Relaxed surfaces of LaCoNiAs2 (I-4m2)

Miller indices refer to the conventional cell with roughly a = 4.1 Å, c = 10.2 Å. A slab's termination, or an adsorbate's site, needn't be the most stable one. Unless it was free, the lattice is the bulk crystal's, which may come from another functional.

A (001) slab (16 As, 8 Co, 8 La and 8 Ni atoms, net moment 0.1 μB), relaxed in r2SCAN with the first 22 atoms held:
40
Lattice="4.0047 0 0 0 8.0093 0 0 0 37.6526" pbc="T T F"
La 2.002 2.002 13.323
La 2.002 6.007 13.323
As 0 0 14.845
As 0 4.005 14.845
Ni 2.002 0 16.075
Co 0 2.002 16.075
Ni 2.002 4.005 16.075
Co 0 6.007 16.075
As 2.002 2.002 17.305
As 2.002 6.007 17.305
La 0 0 18.826
La 0 4.005 18.826
As 2.002 2.002 20.348
As 2.002 6.007 20.348
Co 2.002 0 21.578
Ni 0 2.002 21.578
Co 2.002 4.005 21.578
Ni 0 6.007 21.578
As 0 0 22.808
As 0 4.005 22.808
La 2.002 2.002 24.329
La 2.002 6.007 24.329
La 0 0 8.332
As 2.002 2.045 9.27
As 2.002 5.964 9.27
Co 2.002 0 10.561
Ni 0 2.016 10.563
Co 2.002 4.005 10.573
Ni 0 5.993 10.563
As 0 0 11.788
As 0 4.005 11.813
As 0 0 25.831
As 0 4.005 25.877
Ni 2.002 0 27.059
Co 0 1.977 27.099
Ni 2.002 4.005 27.078
Co 0 6.032 27.099
As 2.002 1.946 28.384
As 2.002 6.063 28.384
La 0 4.005 29.323

A (105) slab (24 As, 12 Co, 12 La and 12 Ni atoms, net moment 1.3 μB), relaxed in r2SCAN with the first 22 atoms held:
60
Lattice="4.0047 0 0 0 22.8489 0 0 0 27.2143" pbc="T T F"
La 2.002 4.406 11.678
La 0 15.83 11.678
As 0 6.893 12.047
As 2.002 18.318 12.047
Co 0 9.24 12.16
Co 2.002 20.665 12.16
Ni 2.002 7.486 13.125
Ni 0 18.91 13.125
As 2.002 9.833 13.238
As 0 21.257 13.238
La 2.002 0.896 13.607
La 0 12.321 13.607
As 0 3.384 13.976
As 2.002 14.808 13.976
Co 0 5.731 14.089
Co 2.002 17.155 14.089
Ni 2.002 3.976 15.054
Ni 0 15.401 15.054
As 2.002 6.324 15.167
As 0 17.748 15.167
La 0 8.811 15.536
La 2.002 20.236 15.536
As 2.002 2.464 8.006
La 0 0.291 8.179
As 0 13.733 8.16
Co 2.002 4.657 8.783
Co 0 15.953 8.791
Ni 0 3.141 9.146
As 2.002 16.983 9.111
Ni 2.002 14.434 9.187
As 0 5.714 9.261
La 2.002 8.053 9.932
As 0 10.372 10.032
La 0 19.333 9.962
As 2.002 21.712 9.99
Co 2.002 1.315 10.142
Co 0 12.718 10.204
As 0 1.947 11.244
Ni 2.002 10.96 11.166
Ni 0 22.415 11.159
As 2.002 13.311 11.253
As 2.002 11.267 15.928
As 0 22.726 15.898
Co 0 2.249 16.05
Co 2.002 13.653 16.063
Ni 2.002 0.504 16.931
Ni 0 11.882 17.007
As 2.002 2.831 17.186
As 0 14.304 17.244
La 2.002 16.668 17.247
La 0 5.146 17.282
Co 2.002 9.991 17.943
Co 0 21.477 17.874
As 2.002 7.456 17.957
As 0 18.984 18.076
Ni 0 8.417 18.227
Ni 2.002 19.928 18.341
As 2.002 22.136 18.888
La 2.002 12.782 19.015
As 0 10.576 19.077
